Relaxed crystal structures

SrSn3S4 (P4/mmm), relaxed in r2SCAN+rVV10:
{"group": "P4/mmm", "cell": {"a": 4.136, "c": 11.718}, "sites": [["Sr", "1a", 0, 0, 0], ["S", "1c", 0.5, 0.5, 0], ["Sn", "2h", 0.5, 0.5, 0.2533], ["S", "2g", 0, 0, 0.2542], ["Sn", "1b", 0, 0, 0.5], ["S", "1d", 0.5, 0.5, 0.5]]}

CsRbSnS3 (C2/m), relaxed in r2SCAN+rVV10:
{"group": "C2/m", "cell": {"a": 14.098, "b": 7.1, "c": 10.108, "beta": 126.68}, "sites": [["Cs", "4i", 0.1918, 0, 0.8173], ["Rb", "4i", 0.4198, 0, 0.6403], ["Sn", "4i", 0.1272, 0, 0.1951], ["S", "4g", 0, 0.2549, 0], ["S", "4i", 0.1223, 0, 0.4219], ["S", "4i", 0.3108, 0, 0.2417]]}

Na2MgSn2S6 (C2/m), relaxed in r2SCAN+rVV10:
{"group": "C2/m", "cell": {"a": 6.426, "b": 11.127, "c": 7.037, "beta": 107.88}, "sites": [["Na", "4g", 0, 0.1645, 0], ["Mg", "2c", 0, 0, 0.5], ["Sn", "4h", 0, 0.332, 0.5], ["S", "4i", 0.2679, 0, 0.2887], ["S", "8j", 0.2407, 0.171, 0.7167]]}
